Relaxed surfaces of Sr8Ru15Sb16 (P-4m2)

Miller indices refer to the conventional cell with roughly a = 8.9 Å, c = 11.1 Å. A slab's termination, or an adsorbate's site, needn't be the most stable one. Unless it was free, the lattice is the bulk crystal's, which may come from another functional.

A (001) slab (15 Ru, 16 Sb and 8 Sr atoms), relaxed in RPBE with the first 12 atoms held:
39
Lattice="9.0589 0 0 0 9.0589 0 0 0 26.9903" pbc="T T F"
Sb 2.266 4.529 11.921
Sb 6.793 4.529 11.921
Sb 2.263 0 11.955
Sb 6.796 0 11.955
Sr 0 2.262 13.472
Sr 0 6.797 13.472
Sr 4.529 2.215 13.559
Sr 4.529 6.844 13.559
Sb 2.266 4.529 15.06
Sb 6.793 4.529 15.06
Sb 2.129 0 15.231
Sb 6.93 0 15.231
Sr 2.278 0 8.291
Sr 6.793 4.529 8.288
Sb -0.001 2.26 9.243
Sb 4.53 2.262 9.242
Sb -0.001 6.799 9.243
Sb 4.53 6.797 9.242
Ru 4.538 0 10.637
Ru 9.048 0 10.644
Ru 2.262 2.269 10.641
Ru 6.795 2.251 10.642
Ru 0.01 4.529 10.631
Ru 4.522 4.529 10.636
Ru 2.262 6.79 10.641
Ru 6.795 6.808 10.642
Ru 4.514 0 16.32
Ru 2.356 2.3 16.36
Ru 6.784 2.317 16.405
Ru 4.554 4.529 16.396
Ru 9.047 4.529 16.401
Ru 6.784 6.742 16.405
Ru 2.356 6.759 16.36
Sb 0.05 2.187 17.608
Sb 0.05 6.872 17.608
Sb 4.554 2.265 17.811
Sb 4.554 6.794 17.811
Sr 6.846 0 18.708
Sr 2.234 4.529 18.717

A (001) slab (15 Ru, 16 Sb and 8 Sr atoms), relaxed in RPBE with the first 20 atoms held:
39
Lattice="9.0589 0 0 0 9.0589 0 0 0 26.9903" pbc="T T F"
Sr 2.278 0 7.041
Sr 6.793 4.529 7.038
Sb -0.001 2.26 7.993
Sb 4.53 2.262 7.992
Sb -0.001 6.799 7.993
Sb 4.53 6.797 7.992
Ru 4.538 0 9.387
Ru 9.048 0 9.394
Ru 2.262 2.269 9.391
Ru 6.795 2.251 9.392
Ru 0.01 4.529 9.381
Ru 4.522 4.529 9.386
Ru 2.262 6.79 9.391
Ru 6.795 6.808 9.392
Sb 2.263 0 10.705
Sb 6.796 0 10.705
Sb 2.266 4.529 10.671
Sb 6.793 4.529 10.671
Sr 0 2.262 12.222
Sr 0 6.797 12.222
Sr 4.512 2.192 12.346
Sr 4.512 6.867 12.346
Sb 2.31 4.529 13.844
Sb 6.773 4.529 13.832
Sb 6.929 0 14.012
Sb 2.041 0 14.109
Ru 4.493 0 15.096
Ru 2.347 2.312 15.167
Ru 6.777 2.317 15.18
Ru 4.561 4.529 15.203
Ru 9.051 4.529 15.156
Ru 2.347 6.747 15.167
Ru 6.777 6.742 15.18
Sb 0.032 2.213 16.399
Sb 0.032 6.846 16.399
Sb 4.556 2.258 16.601
Sb 4.556 6.801 16.601
Sr 6.846 0 17.488
Sr 2.238 4.529 17.509

A (001) slab (15 Ru, 16 Sb and 8 Sr atoms), relaxed in RPBE with the first 21 atoms held:
39
Lattice="9.0589 0 0 0 9.0589 0 0 0 26.9903" pbc="T T F"
Sr 6.846 0 7.032
Sr 2.234 4.529 7.023
Sb 4.554 2.265 7.929
Sb 4.554 6.794 7.929
Sb 0.05 2.187 8.133
Sb 0.05 6.872 8.133
Ru 6.784 2.317 9.335
Ru 4.554 4.529 9.344
Ru 9.047 4.529 9.339
Ru 6.784 6.742 9.335
Ru 4.514 0 9.421
Ru 2.356 2.3 9.381
Ru 2.356 6.759 9.381
Sb 2.129 0 10.51
Sb 6.93 0 10.51
Sb 2.266 4.529 10.681
Sb 6.793 4.529 10.681
Sr 4.529 2.215 12.182
Sr 4.529 6.844 12.182
Sr 0 2.262 12.268
Sr 0 6.797 12.268
Sb 2.282 0 13.82
Sb 6.776 0 13.848
Sb 2.273 4.529 13.879
Sb 6.79 4.529 13.858
Ru 9.054 0 15.121
Ru 2.266 2.263 15.142
Ru 6.791 2.256 15.145
Ru 0.007 4.529 15.148
Ru 2.266 6.796 15.142
Ru 6.791 6.802 15.145
Ru 4.531 0 15.165
Ru 4.528 4.529 15.155
Sb 0 2.256 16.53
Sb 0 6.803 16.53
Sb 4.529 2.265 16.553
Sb 4.529 6.794 16.553
Sr 2.272 0 17.494
Sr 6.799 4.529 17.497

A (001) slab with H added as an adsorbate (1 H, 15 Ru, 16 Sb and 8 Sr atoms), relaxed in RPBE with the first 20 atoms held:
40
Lattice="9.0589 0 0 0 9.0589 0 0 0 26.9903" pbc="T T F"
Sr 2.278 0 7.041
Sr 6.793 4.529 7.038
Sb -0.001 2.26 7.993
Sb 4.53 2.262 7.992
Sb -0.001 6.799 7.993
Sb 4.53 6.797 7.992
Ru 4.538 0 9.387
Ru 9.048 0 9.394
Ru 2.262 2.269 9.391
Ru 6.795 2.251 9.392
Ru 0.01 4.529 9.381
Ru 4.522 4.529 9.386
Ru 2.262 6.79 9.391
Ru 6.795 6.808 9.392
Sb 2.263 0 10.705
Sb 6.796 0 10.705
Sb 2.266 4.529 10.671
Sb 6.793 4.529 10.671
Sr 0 2.262 12.222
Sr 0 6.797 12.222
Sr 4.513 2.197 12.339
Sr 4.503 6.881 12.342
Sb 6.76 4.523 13.806
Sb 2.347 4.558 13.843
Sb 6.909 9.018 14.036
Sb 2.029 0.034 14.108
Ru 4.476 0.035 15.097
Ru 0.009 4.53 15.095
Ru 6.763 2.298 15.155
Ru 2.372 2.35 15.175
Ru 2.291 6.77 15.169
Ru 4.607 4.578 15.312
Ru 6.675 6.691 15.266
H 5.96 5.221 16.222
Sb 0.031 2.219 16.352
Sb 9.043 6.811 16.4
Sb 4.566 2.267 16.648
Sb 4.401 6.949 16.712
Sr 6.846 0.017 17.508
Sr 2.224 4.524 17.524

A (001) slab with H added as an adsorbate (1 H, 15 Ru, 16 Sb and 8 Sr atoms), relaxed in RPBE with the first 20 atoms held:
40
Lattice="9.0589 0 0 0 9.0589 0 0 0 26.9903" pbc="T T F"
Sr 2.278 0 7.041
Sr 6.793 4.529 7.038
Sb -0.001 2.26 7.993
Sb 4.53 2.262 7.992
Sb -0.001 6.799 7.993
Sb 4.53 6.797 7.992
Ru 4.538 0 9.387
Ru 9.048 0 9.394
Ru 2.262 2.269 9.391
Ru 6.795 2.251 9.392
Ru 0.01 4.529 9.381
Ru 4.522 4.529 9.386
Ru 2.262 6.79 9.391
Ru 6.795 6.808 9.392
Sb 2.263 0 10.705
Sb 6.796 0 10.705
Sb 2.266 4.529 10.671
Sb 6.793 4.529 10.671
Sr 0 2.262 12.222
Sr 0 6.797 12.222
Sr 4.523 2.194 12.337
Sr 4.523 6.865 12.337
Sb 2.347 4.529 13.834
Sb 6.754 4.529 13.859
Sb 6.958 0 14.024
Sb 2.041 0 14.087
Ru 4.497 0 15.047
Ru 0.023 4.529 15.097
Ru 2.356 2.315 15.16
Ru 6.759 2.301 15.201
Ru 2.356 6.744 15.16
Ru 6.759 6.758 15.201
Ru 4.615 4.529 15.362
Sb 0.037 2.229 16.374
Sb 0.037 6.83 16.374
Sb 4.524 2.172 16.651
H 5.541 4.529 16.683
Sb 4.524 6.887 16.651
Sr 6.877 0 17.503
Sr 2.247 4.529 17.518

A (001) slab with CH3 added as an adsorbate (1 C, 3 H, 15 Ru, 16 Sb and 8 Sr atoms), relaxed in RPBE with the first 20 atoms held:
43
Lattice="9.0589 0 0 0 9.0589 0 0 0 26.9903" pbc="T T F"
Sr 2.278 0 7.041
Sr 6.793 4.529 7.038
Sb -0.001 2.26 7.993
Sb 4.53 2.262 7.992
Sb -0.001 6.799 7.993
Sb 4.53 6.797 7.992
Ru 4.538 0 9.387
Ru 9.048 0 9.394
Ru 2.262 2.269 9.391
Ru 6.795 2.251 9.392
Ru 0.01 4.529 9.381
Ru 4.522 4.529 9.386
Ru 2.262 6.79 9.391
Ru 6.795 6.808 9.392
Sb 2.263 0 10.705
Sb 6.796 0 10.705
Sb 2.266 4.529 10.671
Sb 6.793 4.529 10.671
Sr 0 2.262 12.222
Sr 0 6.797 12.222
Sr 4.517 2.188 12.315
Sr 4.517 6.859 12.338
Sb 2.321 4.499 13.841
Sb 6.779 4.491 13.85
Sb 6.896 0.015 14.017
Sb 2.074 0.017 14.115
Ru 4.499 0 15.134
Ru 0.005 4.525 15.148
Ru 2.342 6.739 15.135
Ru 2.364 2.319 15.229
Ru 4.564 4.478 15.208
Ru 6.774 6.736 15.153
Ru 6.754 2.31 15.263
Sb 0.045 2.192 16.389
Sb 0.032 6.853 16.368
Sb 4.543 6.758 16.584
Sb 4.542 2.248 16.701
Sr 2.211 4.536 17.537
Sr 6.791 8.993 17.496
C 0.097 2.643 18.707
H 8.871 3.69 18.903
H 1.077 2.39 19.147
H 8.41 2.025 19.233

A (001) slab with CH3 added as an adsorbate (1 C, 3 H, 15 Ru, 16 Sb and 8 Sr atoms), relaxed in RPBE with the first 21 atoms held:
43
Lattice="9.0589 0 0 0 9.0589 0 0 0 26.9903" pbc="T T F"
Sr 6.846 0 7.032
Sr 2.234 4.529 7.023
Sb 4.554 2.265 7.929
Sb 4.554 6.794 7.929
Sb 0.05 2.187 8.133
Sb 0.05 6.872 8.133
Ru 6.784 2.317 9.335
Ru 4.554 4.529 9.344
Ru 9.047 4.529 9.339
Ru 6.784 6.742 9.335
Ru 4.514 0 9.421
Ru 2.356 2.3 9.381
Ru 2.356 6.759 9.381
Sb 2.129 0 10.51
Sb 6.93 0 10.51
Sb 2.266 4.529 10.681
Sb 6.793 4.529 10.681
Sr 4.529 2.215 12.182
Sr 4.529 6.844 12.182
Sr 0 2.262 12.268
Sr 0 6.797 12.268
Sb 2.277 0 13.799
Sb 6.765 0 13.816
Sb 2.271 4.53 13.853
Sb 6.784 4.53 13.85
Ru 4.522 0 15.142
Ru 9.049 0 15.091
Ru 2.26 2.261 15.115
Ru 6.785 2.252 15.114
Ru 0.006 4.53 15.115
Ru 4.521 4.53 15.126
Ru 2.26 6.798 15.116
Ru 6.785 6.807 15.115
Sb 4.53 2.273 16.5
Sb 9.044 2.262 16.471
Sb 4.53 6.785 16.502
Sb 9.044 6.796 16.472
Sr 2.269 0 17.534
Sr 6.794 4.528 17.945
C 6.936 4.471 20.526
H 6.649 3.485 20.941
H 7.959 4.678 20.895
H 6.274 5.216 21.008
